Relaxed structures from a DFT study of the reaction O-InMe2* + O → O-InMe(CH2)* + OH (hydrogen abstraction by a radical; following O-H* + InMe3 → O-InMe2* + CH4; the grafted In is bonded to one O and one OH of the surface) on hydroxylated bixbyite In2O3(111), with 3.4 bridging OH per nm²

They can include metastable forms and reference structures, such as a clean host or a free molecule. Learned potentials proposed many of the starting structures, and made any amorphous part.

A slab (C2H16In49O78, net moment 1 μB), relaxed in r2SCAN+rVV10 with the first 49 atoms held:
145
Lattice="14.3236 0 0 -7.1618 12.4046 0 0 0 25" pbc="T T F"
H 4.276 0.312 6.001
H 11.913 3.546 6
H 5.291 8.563 6
H 0.086 6.326 6.257
H -1.729 9.163 6.256
H 1.632 9.319 6.257
O 4.125 0.157 6.938
O 12.12 3.493 6.937
O 5.232 8.755 6.94
O -0.043 6.332 7.211
O 1.694 9.202 7.21
O -1.659 9.272 7.21
O 3.449 5.996 7.622
O -3.696 6.416 7.621
O 0.241 12.394 7.621
O 8.838 3.029 7.812
O 5.363 3.233 7.812
O 7.277 6.14 7.812
O 10.528 0.13 7.859
O 2.008 3.218 7.858
O 8.942 9.052 7.859
In -1.904 5.331 8.169
In 3.492 8.091 8.17
In -1.595 11.385 8.169
In 3.666 1.933 8.328
In 7.031 1.986 8.265
In 10.812 2.209 8.328
In 9.084 5.096 8.264
In 5.364 5.319 8.264
In 7 8.26 8.328
In -0.003 8.269 8.389
In 1.7 5.216 8.525
In -3.497 8.32 8.525
In 1.79 11.269 8.525
In 0.347 2.245 8.673
In -5.394 10.978 8.673
In 5.04 11.583 8.672
O 1.87 0.644 8.817
O 12.826 1.298 8.816
O 6.782 10.46 8.818
O -0.257 4.351 9.133
O 3.517 10.007 9.134
O -3.268 10.448 9.133
O 5.279 0.783 9.196
O 11.002 4.181 9.196
O 5.198 7.437 9.195
O -1.653 7.294 9.305
O 1.667 7.327 9.305
O -0.021 10.185 9.306
O 7.323 2.228 10.339
O 5.448 4.941 10.329
O 8.723 5.187 10.338
O 10.542 1.833 10.547
O 3.472 2.35 10.526
O 7.452 8.206 10.521
O 1.941 4.889 10.685
O -3.901 8.276 10.693
O 1.955 11.651 10.706
O 0.299 2.031 10.838
O -5.551 11.14 10.834
O 5.263 11.647 10.843
In 12.548 1.352 11.148
In 2.046 0.869 11.173
In 5.386 1.309 11.188
In 10.497 4.035 11.209
In 5.566 7.08 11.214
In 6.894 10.18 11.171
In 0.002 4.149 11.305
In -3.579 10.335 11.313
In 3.579 10.33 11.315
In 7.158 4.119 11.366
In 0.267 10.48 11.439
In 8.769 1.183 11.53
In 3.812 4.23 11.464
In 1.781 6.931 11.454
In 8.905 6.978 11.463
In -2.06 7.389 11.46
O -0.29 6.26 11.771
O 1.861 9.033 11.777
O -1.591 9.539 11.787
O -1.927 3.401 11.923
O 5.198 9.046 11.964
O -3.269 12.392 11.954
O 6.852 0.052 12.085
O 10.838 5.917 12.131
O 3.759 6.432 12.125
O 5.595 3.039 12.387
O 8.885 3.26 12.391
O 6.995 6.017 12.373
O 1.619 0.971 13.312
O 12.677 0.975 13.268
O 7.256 10.461 13.272
O 0.273 3.965 13.473
O 3.31 4.085 13.464
O 9.03 7.467 13.464
O -3.875 10.182 13.473
O 3.555 10.672 13.463
O 9.059 0.745 13.635
O 1.487 7.002 13.802
O -1.86 7.621 13.792
In 2.105 9.101 13.949
O 0.365 10.263 13.901
In -0.339 6.04 13.957
In -1.784 9.678 13.967
In -1.673 3.075 14.088
In -3.74 12.338 14.111
In 7.127 0.075 14.204
In 5.382 9.476 14.152
In 7.141 12.367 14.238
In 3.493 6.077 14.327
In 10.653 6.336 14.329
In 10.962 0.18 14.413
In 7.274 6.292 14.448
In 1.872 2.934 14.468
In 8.947 2.952 14.474
In 5.187 3.194 14.454
In 8.753 9.285 14.453
O -1.995 5.069 14.778
O 3.79 8.161 14.762
O -1.854 11.614 14.783
O 7.007 2.13 14.898
O 8.943 5.041 14.89
O 5.454 5.25 14.892
O 3.654 1.841 15.031
O 10.893 2.304 14.964
O 6.92 8.291 15.032
O 5.546 11.391 15.304
O 0.013 1.961 15.384
O -5.455 11.397 15.4
O 2.162 4.798 15.682
O -4.083 8.128 15.683
H -0.154 1.95 16.334
H -5.396 11.508 16.355
O 3 11.997 16.352
H 2.276 4.799 16.636
H -4.202 7.996 16.628
H 9.788 0.37 16.78
H 4.444 8.579 17.155
In 4.866 11.37 17.335
H 12.375 1.636 17.553
C 4.657 9.344 17.897
H -0.471 0.838 18.172
C 12.76 0.819 18.169
H 4.784 8.983 18.913
H 12.428 0.977 19.194

A slab (C2H16In49O78, net moment 1 μB), relaxed in r2SCAN+rVV10 with the first 49 atoms held:
145
Lattice="14.3236 0 0 -7.1618 12.4046 0 0 0 25" pbc="T T F"
H 4.276 0.312 6.001
H 11.913 3.546 6
H 5.291 8.563 6
H 0.086 6.326 6.257
H -1.729 9.163 6.256
H 1.632 9.319 6.257
O 4.125 0.157 6.938
O 12.12 3.493 6.937
O 5.232 8.755 6.94
O -0.043 6.332 7.211
O 1.694 9.202 7.21
O -1.659 9.272 7.21
O 3.449 5.996 7.622
O -3.696 6.416 7.621
O 0.241 12.394 7.621
O 8.838 3.029 7.812
O 5.363 3.233 7.812
O 7.277 6.14 7.812
O 10.528 0.13 7.859
O 2.008 3.218 7.858
O 8.942 9.052 7.859
In -1.904 5.331 8.169
In 3.492 8.091 8.17
In -1.595 11.385 8.169
In 3.666 1.933 8.328
In 7.031 1.986 8.265
In 10.812 2.209 8.328
In 9.084 5.096 8.264
In 5.364 5.319 8.264
In 7 8.26 8.328
In -0.003 8.269 8.389
In 1.7 5.216 8.525
In -3.497 8.32 8.525
In 1.79 11.269 8.525
In 0.347 2.245 8.673
In -5.394 10.978 8.673
In 5.04 11.583 8.672
O 1.87 0.644 8.817
O 12.826 1.298 8.816
O 6.782 10.46 8.818
O -0.257 4.351 9.133
O 3.517 10.007 9.134
O -3.268 10.448 9.133
O 5.279 0.783 9.196
O 11.002 4.181 9.196
O 5.198 7.437 9.195
O -1.653 7.294 9.305
O 1.667 7.327 9.305
O -0.021 10.185 9.306
O 7.323 2.228 10.34
O 5.447 4.941 10.329
O 8.722 5.187 10.339
O 10.541 1.833 10.547
O 3.473 2.352 10.525
O 7.451 8.205 10.521
O 1.941 4.889 10.686
O -3.901 8.276 10.693
O 1.955 11.652 10.707
O 0.299 2.031 10.838
O -5.55 11.14 10.833
O 5.262 11.646 10.842
In 12.547 1.354 11.146
In 2.049 0.87 11.171
In 5.387 1.31 11.187
In 10.497 4.035 11.21
In 5.565 7.079 11.214
In 6.895 10.179 11.169
In 0.002 4.147 11.306
In -3.579 10.335 11.312
In 3.579 10.331 11.315
In 7.158 4.119 11.367
In 0.267 10.481 11.438
In 8.769 1.183 11.532
In 3.812 4.23 11.467
In 1.78 6.931 11.453
In 8.904 6.978 11.464
In -2.061 7.388 11.459
O -0.291 6.259 11.772
O 1.86 9.033 11.776
O -1.591 9.538 11.787
O -1.926 3.402 11.925
O 5.197 9.046 11.966
O -3.267 12.391 11.953
O 6.853 0.053 12.085
O 10.837 5.918 12.132
O 3.758 6.434 12.128
O 5.595 3.04 12.388
O 8.884 3.26 12.392
O 6.995 6.018 12.374
O 1.625 0.975 13.306
O 12.671 0.974 13.261
O 7.259 10.458 13.268
O 0.273 3.963 13.478
O 3.309 4.085 13.467
O 9.028 7.467 13.465
O -3.874 10.182 13.473
O 3.553 10.672 13.465
O 9.058 0.743 13.64
O 1.486 7.001 13.803
O -1.86 7.621 13.792
In 2.103 9.1 13.946
O 0.364 10.264 13.904
In -0.34 6.039 13.957
In -1.784 9.678 13.966
In -1.672 3.072 14.092
In -3.74 12.339 14.11
In 7.123 0.077 14.204
In 5.382 9.473 14.15
In 7.144 12.371 14.224
In 3.493 6.078 14.33
In 10.653 6.337 14.33
In 10.963 0.181 14.412
In 7.273 6.295 14.449
In 1.871 2.934 14.476
In 8.946 2.954 14.475
In 5.185 3.196 14.455
In 8.754 9.287 14.453
O -1.996 5.068 14.779
O 3.786 8.164 14.769
O -1.855 11.615 14.784
O 7.006 2.132 14.898
O 8.942 5.042 14.891
O 5.454 5.252 14.894
O 3.654 1.841 15.035
O 10.891 2.306 14.964
O 6.922 8.294 15.041
O 5.556 11.387 15.288
O 0.008 1.948 15.377
O -5.453 11.4 15.395
O 2.167 4.801 15.686
O -4.084 8.127 15.684
H -0.19 1.865 16.322
H -5.398 11.527 16.349
O 3.045 12.028 16.381
H 2.285 4.8 16.64
H -4.199 7.995 16.63
H 9.841 0.412 16.797
H 4.225 8.839 17.203
In 4.928 11.427 17.329
H 12.32 1.837 17.706
C 12.797 0.916 18.044
C 4.758 9.394 17.977
H 5.748 8.955 18.093
H 13.544 1.072 18.818
H 4.219 9.325 18.921
